Relaxed point defects in Ta9VO25 (I-4)

Each is one defect in a periodic cell, named by the atoms that it adds and removes. Nearby atoms may have rearranged, and its site needn't be the most stable one. Unless it was free, the lattice is the bulk crystal's, which may come from another functional.

One O vacancy (O74Ta27V3, charge +2), loosely relaxed in r2SCAN:
104
Lattice="0 0 -11.4833 7.8671 -7.8671 -5.7416 -7.8671 -7.8671 -5.7416" pbc="T T T"
Ta -1.862 -10.658 -19.159
Ta 0.011 -15.698 -19.14
O 0.827 -13.898 -19.12
O -2.793 -12.326 -19.087
Ta 1.64 -12.258 -19.144
O -0.175 -11.348 -19.142
O 0.905 -8.988 -17.261
O 1.789 -11.742 -17.232
O 4.493 -10.652 -17.24
O -2.414 -10.368 -17.22
Ta 2.787 -9.758 -17.215
Ta -4.221 -9.173 -17.226
O -6.031 -8.889 -17.227
O 3.492 -8.059 -17.209
Ta -7.828 -7.89 -17.226
O -0.185 -11.338 -15.352
O -3.959 -9.69 -15.351
Ta 0.016 -15.697 -15.313
O 0.808 -13.888 -15.325
O -2.796 -12.331 -15.308
Ta 1.615 -12.243 -15.315
Ta -1.876 -10.651 -15.319
O 2.504 -10.184 -15.317
O -1.196 -8.75 -15.323
O -7.789 -7.838 -15.318
O 1.156 -6.971 -15.254
O 3.894 -6.098 -15.305
O -2.47 -5.492 -15.297
V -0.02 -7.888 -14.397
O 0.843 -9.049 -13.48
O 1.771 -11.756 -13.405
O 4.462 -10.612 -13.425
O -2.326 -10.371 -13.401
Ta 2.764 -9.72 -13.381
Ta -4.416 -9.485 -13.389
O -6.05 -8.683 -13.369
O -3.473 -7.702 -13.442
O 6.044 -7.046 -13.417
O -0.878 -6.748 -13.44
Ta 4.404 -6.245 -13.409
Ta -2.766 -6.009 -13.381
O 2.315 -5.301 -13.355
O -4.439 -5.083 -13.402
O -1.728 -3.971 -13.386
O 3.43 -8.01 -13.341
O 0.925 -13.963 -11.485
O -2.824 -12.356 -11.468
Ta 1.609 -12.266 -11.49
O -0.2 -11.386 -11.504
Ta -1.91 -10.717 -11.502
O 2.468 -10.167 -11.488
O -3.909 -9.649 -11.48
O 7.855 -7.874 -11.484
O 1.077 -7.185 -11.507
O 3.84 -6.041 -11.477
O -2.457 -5.57 -11.483
Ta 1.746 -5.477 -11.498
O 0.291 -4.369 -11.487
Ta -1.59 -3.461 -11.484
O -0.794 -1.819 -11.479
O -1.256 -8.779 -11.398
V -0.113 -7.994 -10.445
O 1.783 -11.763 -9.578
O 4.476 -10.611 -9.577
O -2.333 -10.389 -9.556
Ta 2.788 -9.744 -9.564
Ta -4.413 -9.486 -9.572
O 0.816 -9.098 -9.556
O -6.043 -8.67 -9.602
O 3.404 -8.014 -9.602
O 6.035 -7.064 -9.557
O -0.876 -6.751 -9.574
Ta 4.402 -6.254 -9.556
Ta -2.798 -5.99 -9.557
O 2.295 -5.316 -9.614
O -4.459 -5.084 -9.601
O -1.736 -3.977 -9.588
O -3.464 -7.698 -9.501
O 2.509 -10.186 -7.663
O -7.79 -7.841 -7.651
O 3.885 -6.11 -7.658
O -2.474 -5.488 -7.677
Ta 1.855 -5.08 -7.66
Ta -1.609 -3.412 -7.702
O 2.794 -3.418 -7.654
O -0.806 -1.781 -7.719
O -3.954 -9.685 -7.612
O -1.184 -8.758 -7.571
O 1.122 -6.972 -7.638
O 0.176 -4.362 -7.635
V -0.007 -7.858 -6.69
O -0.906 -6.705 -5.776
O -4.419 -4.988 -5.765
O -3.517 -7.509 -5.738
O 6.085 -7.06 -5.748
Ta 4.408 -6.31 -5.745
Ta -2.698 -5.773 -5.729
O 2.313 -5.377 -5.743
O -1.763 -3.907 -5.746
Ta 1.866 -5.084 -3.855
O 0.18 -4.372 -3.874
Ta -1.585 -3.42 -3.784
O 2.787 -3.409 -3.806
O -0.794 -1.786 -3.764

One O vacancy (O74Ta27V3), loosely relaxed in r2SCAN:
104
Lattice="0 0 -11.4833 7.8671 -7.8671 -5.7416 -7.8671 -7.8671 -5.7416" pbc="T T T"
O 0.851 -13.931 -19.157
Ta 1.621 -12.265 -19.154
O -0.207 -11.414 -19.151
Ta -1.882 -10.676 -19.158
O -2.806 -12.334 -19.098
O 1.768 -11.747 -17.254
O 4.436 -10.639 -17.312
O 0.879 -8.982 -17.306
O -2.279 -10.304 -17.24
Ta 2.752 -9.713 -17.232
Ta -4.408 -9.517 -17.221
O -6.065 -8.738 -17.223
O 3.486 -8.039 -17.214
Ta 0.011 -15.72 -15.311
O 0.794 -13.898 -15.312
O -2.743 -12.319 -15.302
Ta 1.642 -12.264 -15.324
O -0.157 -11.3 -15.328
Ta -1.851 -10.624 -15.322
O 2.501 -10.171 -15.324
O -3.894 -9.664 -15.302
O -1.178 -8.712 -15.282
O 7.844 -7.878 -15.31
O 1.118 -6.985 -15.278
O 3.885 -6.085 -15.306
O -2.441 -5.569 -15.316
V -0.021 -7.863 -14.344
O -4.451 -5.052 -13.475
O 1.795 -11.763 -13.399
O -2.288 -10.321 -13.38
Ta 2.747 -9.73 -13.39
Ta -4.388 -9.482 -13.388
O 0.854 -9.028 -13.438
O -6.047 -8.7 -13.398
O 3.453 -8.038 -13.402
Ta -7.856 -7.871 -13.398
O -3.495 -7.677 -13.382
O 6.05 -7.051 -13.398
O -0.885 -6.741 -13.375
Ta 4.399 -6.266 -13.382
Ta -2.773 -5.989 -13.377
O 2.3 -5.407 -13.384
O -1.757 -3.977 -13.409
O 4.442 -10.614 -13.336
O 0.89 -13.966 -11.467
O -2.821 -12.313 -11.473
Ta 1.624 -12.286 -11.489
O -0.211 -11.479 -11.547
Ta -1.838 -10.643 -11.484
O 2.408 -10.129 -11.464
O -3.877 -9.621 -11.477
O 7.855 -7.854 -11.485
O 3.909 -6.11 -11.474
O -2.534 -5.523 -11.494
Ta 1.841 -5.12 -11.485
O 0.159 -4.407 -11.48
Ta -1.653 -3.461 -11.485
O 2.798 -3.437 -11.487
O -0.831 -1.822 -11.492
Ta 0.007 -0.014 -11.483
O 1.24 -7.026 -11.276
O -0.962 -8.896 -11.182
V 0.076 -7.836 -10.288
O 1.73 -11.698 -9.586
O 4.478 -10.66 -9.573
O -2.385 -10.45 -9.558
Ta 2.866 -9.77 -9.573
Ta -4.395 -9.488 -9.569
O -6.05 -8.687 -9.576
O 3.441 -8.032 -9.552
O 6.034 -7.078 -9.563
Ta 4.409 -6.236 -9.564
O 2.361 -5.306 -9.556
O -4.476 -5.068 -9.623
O -1.822 -3.915 -9.566
O -3.475 -7.704 -9.543
O -0.926 -6.571 -9.549
Ta -2.757 -6.01 -9.536
O -0.972 -8.819 -7.892
O 1.15 -7.031 -7.817
O 2.423 -10.135 -7.696
O -3.886 -9.638 -7.65
O 7.861 -7.863 -7.657
O 3.899 -6.093 -7.654
Ta 1.866 -5.075 -7.671
O 0.164 -4.397 -7.665
Ta -1.643 -3.455 -7.652
O -2.583 -5.491 -7.642
O 2.782 -3.408 -7.604
O -0.816 -1.82 -7.646
V 0.019 -7.881 -6.833
O -0.921 -6.748 -5.933
O 2.283 -5.43 -5.755
O -3.523 -7.686 -5.725
O 6.066 -7.027 -5.744
Ta 4.416 -6.234 -5.748
Ta -2.779 -6.011 -5.724
O -4.443 -5.04 -5.699
O -1.755 -3.972 -5.734
Ta 1.905 -5.118 -3.838
O 0.197 -4.406 -3.83
Ta -1.539 -3.497 -3.833
O 2.76 -3.415 -3.823
O -0.8 -1.826 -3.834

One O vacancy (O74Ta27V3, charge +1, atomic moments summing to 0.8 μB), loosely relaxed in r2SCAN:
104
Lattice="0 0 -11.4833 7.8671 -7.8671 -5.7416 -7.8671 -7.8671 -5.7416" pbc="T T T"
O 0.84 -13.928 -19.151
Ta 1.609 -12.267 -19.152
O -0.207 -11.389 -19.172
O -2.808 -12.358 -19.079
Ta -1.906 -10.703 -19.146
O 0.903 -8.931 -17.38
O 1.75 -11.734 -17.259
O 4.44 -10.639 -17.339
O -0.017 -15.709 -17.225
O -2.293 -10.32 -17.227
Ta 2.774 -9.71 -17.231
Ta -4.402 -9.492 -17.211
O -6.052 -8.711 -17.211
O 3.511 -8.041 -17.201
O 0.778 -13.895 -15.32
O -2.74 -12.341 -15.273
Ta 1.582 -12.248 -15.332
O -0.177 -11.288 -15.324
Ta -1.88 -10.625 -15.307
O 2.482 -10.148 -15.332
O -3.899 -9.67 -15.286
O -1.171 -8.724 -15.288
O 7.845 -7.861 -15.31
O 1.124 -7 -15.255
O 3.904 -6.091 -15.312
O -2.418 -5.58 -15.332
V -0.027 -7.876 -14.328
O -4.456 -5.042 -13.503
O 0.007 -15.716 -13.398
O 1.785 -11.757 -13.403
O -2.27 -10.284 -13.351
Ta 2.736 -9.735 -13.387
Ta -4.388 -9.472 -13.369
O 0.837 -9.035 -13.408
O -6.05 -8.706 -13.382
O 3.433 -8.041 -13.398
O -3.515 -7.669 -13.393
O 6.042 -7.077 -13.394
O -0.906 -6.767 -13.355
Ta 4.396 -6.295 -13.379
Ta -2.781 -5.986 -13.393
O 2.303 -5.421 -13.377
O -1.736 -3.988 -13.425
O 4.435 -10.611 -13.334
O 0.877 -13.953 -11.469
O -2.802 -12.299 -11.477
Ta 1.613 -12.283 -11.497
O -0.207 -11.455 -11.542
Ta -1.833 -10.622 -11.457
O -3.853 -9.603 -11.464
O 3.897 -6.123 -11.469
O -2.573 -5.506 -11.51
Ta 1.858 -5.095 -11.489
O 0.16 -4.412 -11.493
Ta -1.639 -3.465 -11.496
O 2.787 -3.42 -11.485
O -0.822 -1.823 -11.498
Ta 0.007 -0.017 -11.482
O 2.406 -10.126 -11.449
O 1.203 -7.005 -11.154
O -0.835 -8.922 -10.94
V 0.089 -7.736 -10.079
O 1.739 -11.681 -9.589
O 4.572 -10.669 -9.604
Ta 2.975 -9.857 -9.576
Ta -4.403 -9.499 -9.557
O -6.052 -8.696 -9.577
O 3.401 -8.07 -9.555
Ta -7.86 -7.865 -9.569
O 6.013 -7.121 -9.56
O -0.987 -6.478 -9.569
Ta 4.399 -6.262 -9.566
Ta -2.842 -5.978 -9.562
O 2.386 -5.277 -9.561
O -4.51 -5.024 -9.631
O -1.845 -3.891 -9.582
O -2.405 -10.468 -9.541
O -3.506 -7.687 -9.546
O 1.07 -7.073 -8.035
O -1.023 -8.811 -7.899
O 2.447 -10.143 -7.715
O 3.88 -6.115 -7.657
O -2.613 -5.48 -7.66
Ta 1.873 -5.064 -7.69
O 0.163 -4.412 -7.693
Ta -1.644 -3.457 -7.666
Ta 0.01 -0.011 -7.654
O -3.896 -9.641 -7.643
O 2.78 -3.411 -7.583
O -0.809 -1.828 -7.649
V 0.008 -7.872 -6.898
O -0.888 -6.735 -5.987
O 6.073 -7.021 -5.762
Ta 4.432 -6.229 -5.761
O 2.268 -5.482 -5.779
O -3.492 -7.687 -5.726
Ta -2.78 -5.994 -5.742
O -4.443 -5.044 -5.693
O -1.731 -3.992 -5.749
O 0.239 -4.443 -3.852
Ta 1.944 -5.159 -3.848
Ta -1.451 -3.537 -3.841
O 2.767 -3.434 -3.843
O -0.749 -1.852 -3.832

Zr in place of one Ta atom (O75Ta26V3Zr, charge +1), loosely relaxed in r2SCAN:
105
Lattice="0 0 -11.4833 7.8671 -7.8671 -5.7416 -7.8671 -7.8671 -5.7416" pbc="T T T"
O 0.682 -13.878 -19.14
O -2.69 -12.381 -19.121
Ta 1.577 -12.277 -19.147
O -0.151 -11.232 -19.15
Ta -1.887 -10.666 -19.146
O 1.012 -8.745 -17.533
O 1.745 -11.734 -17.237
O 4.469 -10.681 -17.209
O -2.321 -10.382 -17.213
Ta 2.826 -9.761 -17.231
Ta -4.391 -9.508 -17.221
O -6.041 -8.721 -17.241
O 3.595 -8.093 -17.208
Ta -7.829 -7.885 -17.225
O 0.855 -13.937 -15.342
O -2.799 -12.33 -15.261
Ta 1.605 -12.264 -15.324
O -0.191 -11.372 -15.316
Ta -1.881 -10.655 -15.315
O 2.449 -10.154 -15.334
O -3.877 -9.613 -15.304
O -1.114 -8.781 -15.271
O 3.954 -6.129 -15.279
O -2.54 -5.514 -15.311
O 1.179 -7.026 -15.241
V -0.009 -7.858 -14.336
O 1.771 -11.76 -13.408
O 4.479 -10.603 -13.416
O -2.356 -10.362 -13.393
Ta 2.705 -9.715 -13.388
Ta -4.352 -9.349 -13.398
O 0.863 -9.029 -13.406
O -5.937 -8.419 -13.419
O 3.454 -8.056 -13.381
O -3.36 -7.653 -13.362
O 6.051 -7.188 -13.396
O -0.87 -6.676 -13.449
Ta 4.454 -6.302 -13.394
Ta -2.771 -5.926 -13.379
O 2.375 -5.385 -13.395
O -4.518 -5.132 -13.416
O -1.766 -3.955 -13.4
O 0.875 -13.953 -11.456
O -2.85 -12.317 -11.478
Ta 1.56 -12.253 -11.486
O -0.228 -11.423 -11.522
Ta -1.908 -10.66 -11.5
O 2.448 -10.167 -11.482
O -3.866 -9.604 -11.475
O -1.062 -8.836 -11.464
O 1.182 -7.011 -11.481
O 3.955 -6.127 -11.501
O -2.529 -5.507 -11.488
Ta 1.901 -5.118 -11.502
O 0.2 -4.408 -11.487
Ta -1.575 -3.483 -11.472
O 2.807 -3.427 -11.46
O -0.825 -1.826 -11.497
V 0.031 -7.882 -10.551
O -0.952 -6.741 -9.757
O 1.738 -11.751 -9.58
O 4.471 -10.659 -9.618
O -2.312 -10.362 -9.56
Ta 2.802 -9.753 -9.552
Ta -4.394 -9.512 -9.565
O -6.038 -8.715 -9.554
Ta -7.83 -7.881 -9.576
O 6.11 -7.039 -9.636
Ta 4.448 -6.286 -9.608
Ta -2.809 -6.006 -9.566
O 2.417 -5.426 -9.63
O -4.456 -5.04 -9.593
O -1.737 -4.001 -9.557
O -0.014 -0.129 -9.567
O 0.924 -8.879 -9.457
O 3.53 -8.067 -9.536
O -3.519 -7.687 -9.539
O 0.462 -6.292 -7.756
O 2.555 -10.235 -7.667
O -3.898 -9.682 -7.65
O -2.5 -5.585 -7.652
Zr 2.194 -4.994 -7.655
Ta -1.697 -3.491 -7.655
Ta 0.042 -0.05 -7.659
O -1.304 -8.674 -7.554
O 3.999 -6.151 -7.645
O 2.565 -3.125 -7.609
O -0.606 -2.017 -7.647
O 0.121 -4.846 -7.542
V -0.166 -7.738 -6.73
O -4.482 -5.025 -5.769
O 0.005 -0.122 -5.75
O -3.529 -7.675 -5.733
O 6.135 -6.995 -5.685
Ta 4.451 -6.296 -5.692
Ta -2.869 -5.969 -5.71
O 2.382 -5.505 -5.677
O -1.774 -4.002 -5.75
O -0.955 -6.78 -5.606
O 0.191 -4.423 -3.851
Ta 1.891 -5.126 -3.827
Ta -1.588 -3.474 -3.84
O 2.801 -3.437 -3.845
O -0.805 -1.832 -3.821
O -0.03 -0.038 -1.917

Zr in place of one Ta atom (O75Ta26V3Zr, charge +3), loosely relaxed in r2SCAN:
105
Lattice="0 0 -11.4833 7.8671 -7.8671 -5.7416 -7.8671 -7.8671 -5.7416" pbc="T T T"
O 0.117 -15.458 -20.96
Ta -2.06 -10.604 -19.153
O -3.005 -12.248 -19.114
Zr 1.424 -11.943 -19.142
O -0.462 -11.574 -19.148
O 0.118 -15.449 -17.309
O 4.461 -10.644 -17.264
O 0.885 -9.035 -17.285
O 1.788 -11.716 -17.159
O -2.395 -10.334 -17.211
Ta 2.797 -9.712 -17.173
Ta -4.462 -9.492 -17.196
O -6.1 -8.673 -17.163
O 3.484 -8.02 -17.2
Ta -0.016 -15.682 -15.318
O -2.784 -12.323 -15.299
Ta 1.593 -12.235 -15.283
O -0.191 -11.32 -15.321
Ta -1.9 -10.645 -15.32
O 2.533 -10.142 -15.297
O -3.925 -9.637 -15.296
O -1.133 -8.743 -15.284
O 1.194 -7.041 -15.34
O 3.888 -6.072 -15.304
O -2.557 -5.572 -15.265
O 0.8 -13.888 -15.216
V 0.089 -7.939 -14.413
O 0.923 -9.052 -13.456
O -5.597 -6.094 -13.456
O 1.797 -11.702 -13.401
O 4.469 -10.709 -13.401
O -2.338 -10.353 -13.397
Ta 2.851 -9.723 -13.384
Ta -4.437 -9.493 -13.396
O -6.109 -8.739 -13.391
O 3.574 -8.042 -13.384
O -3.405 -7.714 -13.384
O 6.145 -6.88 -13.395
O -0.732 -6.733 -13.415
Ta 4.418 -6.231 -13.397
Ta -2.501 -6.134 -13.38
O 2.272 -5.42 -13.399
O -4.541 -5.26 -13.359
O -1.804 -3.974 -13.397
O 0.809 -13.89 -11.561
Ta -0.013 -15.681 -11.457
O -2.777 -12.315 -11.464
Ta 1.605 -12.238 -11.515
O -0.186 -11.325 -11.507
Ta -1.885 -10.625 -11.505
O 2.519 -10.139 -11.502
O -3.925 -9.639 -11.491
O 3.876 -6.078 -11.485
O -2.546 -5.558 -11.513
Ta 1.85 -5.111 -11.507
O 0.14 -4.413 -11.515
Ta -1.608 -3.439 -11.47
O 2.717 -3.408 -11.463
O -1.149 -8.738 -11.449
O 1.146 -7.01 -11.417
O -0.818 -1.785 -11.342
V -0.007 -7.878 -10.495
O 1.799 -11.718 -9.641
O 4.468 -10.64 -9.567
O -2.394 -10.338 -9.579
Ta 2.799 -9.717 -9.6
Ta -4.458 -9.481 -9.598
O 0.875 -9.039 -9.585
O -6.097 -8.669 -9.639
O 3.467 -8.02 -9.571
O -3.517 -7.704 -9.566
O 6.032 -7.063 -9.623
O -0.915 -6.707 -9.615
Ta 4.385 -6.241 -9.581
Ta -2.826 -6.017 -9.572
O 2.312 -5.375 -9.569
O -4.473 -5.085 -9.564
O -1.802 -4.005 -9.584
O 2.488 -10.157 -7.662
O -3.981 -9.613 -7.653
O 7.839 -7.886 -7.652
O 3.887 -6.087 -7.654
O -2.496 -5.564 -7.653
Ta 1.88 -5.102 -7.674
O 0.182 -4.364 -7.665
O -1.145 -8.799 -7.628
O 1.112 -6.982 -7.627
Ta -1.658 -3.632 -7.648
O 2.793 -3.423 -7.642
O -0.925 -1.863 -7.639
Ta -0.119 -0.215 -7.646
V -0.02 -7.881 -6.7
O -0.919 -6.74 -5.775
O -4.465 -5.086 -5.778
O -3.524 -7.706 -5.715
O 6.041 -7.046 -5.698
Ta 4.39 -6.227 -5.735
Ta -2.818 -6.027 -5.696
O 2.32 -5.375 -5.742
O -1.796 -4.021 -5.72
O -0.796 -1.8 -3.959
Ta 1.863 -5.099 -3.838
O 0.138 -4.445 -3.815
Ta -1.602 -3.444 -3.83
O 2.719 -3.405 -3.818

Zr in place of one Ta atom (O75Ta26V3Zr, charge +2, atomic moments summing to 0.8 μB), loosely relaxed in r2SCAN:
105
Lattice="0 0 -11.4833 7.8671 -7.8671 -5.7416 -7.8671 -7.8671 -5.7416" pbc="T T T"
O 0.089 -15.485 -20.971
O -0.464 -11.568 -19.152
Ta -2.059 -10.593 -19.153
O -2.99 -12.253 -19.11
Zr 1.43 -11.921 -19.14
O 0.095 -15.481 -17.308
O 4.452 -10.654 -17.278
O 0.883 -9.036 -17.275
O 1.779 -11.714 -17.162
O -2.388 -10.331 -17.206
Ta 2.8 -9.701 -17.172
Ta -4.469 -9.5 -17.193
O -6.109 -8.689 -17.164
O 3.488 -8.016 -17.193
Ta -0.021 -15.686 -15.325
O -2.788 -12.314 -15.293
Ta 1.606 -12.245 -15.287
O -0.191 -11.317 -15.315
Ta -1.892 -10.638 -15.319
O 2.537 -10.144 -15.299
O -3.929 -9.63 -15.296
O -1.139 -8.733 -15.279
O 1.202 -7.043 -15.342
O 3.892 -6.073 -15.303
O -2.533 -5.585 -15.27
O 0.798 -13.889 -15.232
V 0.096 -7.939 -14.415
O 0.922 -9.059 -13.459
O 1.798 -11.711 -13.402
O 4.474 -10.706 -13.403
O -2.342 -10.341 -13.396
Ta 2.85 -9.727 -13.384
Ta -4.44 -9.488 -13.396
O -6.105 -8.71 -13.404
O 3.568 -8.045 -13.383
O -3.408 -7.703 -13.385
O 6.132 -6.901 -13.397
O -0.709 -6.738 -13.401
Ta 4.412 -6.224 -13.396
O -5.587 -6.064 -13.389
Ta -2.482 -6.136 -13.379
O 2.273 -5.425 -13.398
O -4.528 -5.228 -13.406
O -1.798 -3.988 -13.4
O 0.813 -13.896 -11.558
Ta -0.02 -15.687 -11.462
O -2.791 -12.299 -11.467
Ta 1.608 -12.247 -11.514
O -0.187 -11.322 -11.513
Ta -1.877 -10.616 -11.505
O 2.521 -10.139 -11.504
O -3.934 -9.624 -11.491
O 3.88 -6.084 -11.483
O -2.536 -5.571 -11.516
Ta 1.841 -5.116 -11.507
O 0.141 -4.412 -11.52
Ta -1.619 -3.444 -11.476
O 2.732 -3.419 -11.465
O -1.152 -8.73 -11.444
O 1.156 -7.015 -11.403
O -0.831 -1.79 -11.361
V -0.005 -7.879 -10.486
O 1.786 -11.722 -9.64
O 4.457 -10.655 -9.558
O -2.391 -10.335 -9.58
Ta 2.794 -9.709 -9.604
Ta -4.463 -9.481 -9.6
O 0.874 -9.048 -9.579
O -6.103 -8.676 -9.637
O 3.477 -8.021 -9.572
O -3.52 -7.704 -9.562
O 6.031 -7.052 -9.622
O -0.911 -6.718 -9.596
Ta 4.386 -6.229 -9.58
Ta -2.816 -6.025 -9.585
O 2.312 -5.373 -9.567
O -4.468 -5.082 -9.575
O -1.796 -4.008 -9.589
O 2.484 -10.137 -7.663
O -3.981 -9.613 -7.651
O 7.839 -7.877 -7.657
O 3.887 -6.083 -7.654
O -2.505 -5.57 -7.656
Ta 1.879 -5.105 -7.672
O 0.179 -4.373 -7.668
Ta -0.125 -0.223 -7.652
O -1.136 -8.806 -7.626
O 1.125 -6.981 -7.617
Ta -1.663 -3.647 -7.65
O 2.776 -3.408 -7.64
O -0.916 -1.881 -7.644
V -0.013 -7.882 -6.699
O -0.919 -6.749 -5.783
O -4.459 -5.076 -5.768
O -3.532 -7.707 -5.718
O 6.04 -7.035 -5.707
Ta 4.395 -6.211 -5.735
Ta -2.82 -6.033 -5.692
O 2.317 -5.367 -5.739
O -1.788 -4.021 -5.72
O -0.813 -1.802 -3.943
Ta 1.86 -5.096 -3.839
O 0.143 -4.439 -3.814
Ta -1.613 -3.449 -3.83
O 2.728 -3.407 -3.81

Zr in place of one Ta atom (O75Ta26V3Zr, atomic moments summing to 0.9 μB), loosely relaxed in r2SCAN:
105
Lattice="0 0 -11.4833 7.8671 -7.8671 -5.7416 -7.8671 -7.8671 -5.7416" pbc="T T T"
O -0.264 -11.362 -19.162
Ta -1.915 -10.617 -19.153
O 0.794 -14.016 -19.127
O -2.814 -12.321 -19.116
Zr 1.618 -12.238 -19.138
O 0.886 -9.02 -17.262
O 1.805 -11.703 -17.159
O 4.466 -10.654 -17.237
O -2.338 -10.357 -17.216
Ta 2.787 -9.736 -17.198
Ta -4.411 -9.485 -17.215
O -6.048 -8.668 -17.202
O 3.487 -8.034 -17.185
O 0.819 -13.922 -15.356
Ta -0.001 -15.727 -15.315
O -2.791 -12.321 -15.295
Ta 1.629 -12.265 -15.31
O -0.18 -11.357 -15.299
Ta -1.866 -10.648 -15.325
O 2.511 -10.167 -15.297
O -3.903 -9.65 -15.302
O -1.152 -8.759 -15.276
O 1.167 -6.996 -15.295
O 3.895 -6.083 -15.305
O -2.46 -5.573 -15.317
V 0.02 -7.88 -14.372
O 1.792 -11.751 -13.4
O 4.466 -10.652 -13.411
O -2.331 -10.373 -13.393
Ta 2.784 -9.733 -13.381
Ta -4.385 -9.498 -13.395
O 0.895 -9.016 -13.432
O -6.044 -8.688 -13.4
O 3.501 -8.041 -13.38
O -3.451 -7.727 -13.38
O 6.043 -7.038 -13.4
O -0.828 -6.734 -13.432
Ta 4.38 -6.24 -13.395
Ta -2.738 -6.019 -13.38
O 2.314 -5.382 -13.394
O -4.401 -5.179 -13.435
O -1.776 -3.997 -13.4
Ta 0.001 -15.726 -11.478
O -2.788 -12.322 -11.458
Ta 1.628 -12.263 -11.486
O -0.179 -11.355 -11.524
Ta -1.865 -10.646 -11.496
O 2.508 -10.166 -11.5
O -3.905 -9.652 -11.483
O 3.894 -6.085 -11.479
O -2.467 -5.571 -11.481
Ta 1.866 -5.096 -11.494
O 0.176 -4.401 -11.49
Ta -1.613 -3.468 -11.486
O 2.77 -3.408 -11.469
O -0.81 -1.832 -11.523
O 0.82 -13.92 -11.433
O -1.151 -8.756 -11.443
O 1.158 -6.991 -11.44
V 0.005 -7.873 -10.524
O 1.804 -11.702 -9.639
O 4.466 -10.653 -9.591
O -2.344 -10.358 -9.572
Ta 2.786 -9.735 -9.56
Ta -4.413 -9.484 -9.576
O 0.888 -9.016 -9.6
O -6.049 -8.667 -9.596
O 3.488 -8.034 -9.577
O -3.469 -7.704 -9.569
O 6.055 -7.035 -9.566
O -0.868 -6.729 -9.592
Ta 4.401 -6.251 -9.57
Ta -2.769 -6.011 -9.56
O 2.321 -5.373 -9.565
O -4.45 -5.103 -9.565
O -1.774 -3.988 -9.577
O -0.075 -0.111 -9.571
O 2.534 -10.129 -7.656
O -3.932 -9.627 -7.651
O 3.895 -6.09 -7.651
O -2.481 -5.572 -7.657
Ta 1.873 -5.11 -7.67
O 0.18 -4.411 -7.666
Ta -1.624 -3.501 -7.656
O -0.815 -1.872 -7.658
Ta -0.01 -0.011 -7.654
O -1.152 -8.75 -7.623
O 1.159 -6.996 -7.625
O 2.759 -3.407 -7.639
V 0.007 -7.875 -6.703
O 6.054 -7.036 -5.75
O -0.868 -6.725 -5.785
O -4.45 -5.102 -5.774
O -3.467 -7.704 -5.717
Ta 4.402 -6.25 -5.739
Ta -2.771 -6.009 -5.719
O 2.322 -5.372 -5.74
O -1.774 -3.987 -5.741
O -0.078 -0.12 -5.739
Ta 1.867 -5.095 -3.847
O 0.175 -4.405 -3.845
Ta -1.613 -3.468 -3.825
O 2.768 -3.407 -3.806
O -0.809 -1.833 -3.779
O -0.005 -0.021 -1.913
